Relaxed surfaces of ZrHfC2 (R-3m)

Miller indices refer to the conventional cell with roughly a = 3.3 Å, c = 16.2 Å. A slab's termination, or an adsorbate's site, needn't be the most stable one. Unless it was free, the lattice is the bulk crystal's, which may come from another functional.

A (10-14) slab (14 C, 7 Hf and 7 Zr atoms), relaxed in r2SCAN:
28
Lattice="3.3063 0 0 0 6.6127 0 0 0 29.0514" pbc="T T F"
C 0 3.328 7.52
C 0 6.591 7.532
Zr 1.653 1.65 7.581
Hf 1.653 4.962 7.611
C 1.653 1.637 9.834
C 1.653 4.976 9.825
Hf 0 0.002 9.868
Zr 0 3.304 9.871
C 0 0.018 12.165
Hf 1.653 1.653 12.193
C 0 3.289 12.19
Zr 1.653 4.96 12.194
Zr 0 0 14.526
C 1.653 1.67 14.512
Hf 0 3.306 14.526
C 1.653 4.943 14.539
Zr 1.653 1.653 16.857
C 0 3.324 16.861
Hf 1.653 4.96 16.858
C 0 6.595 16.886
C 1.653 1.636 19.227
Zr 0 3.309 19.18
C 1.653 4.976 19.218
Hf 0 6.61 19.183
Hf 1.653 1.65 21.44
C 0 0.021 21.519
C 0 3.285 21.531
Zr 1.653 4.962 21.471
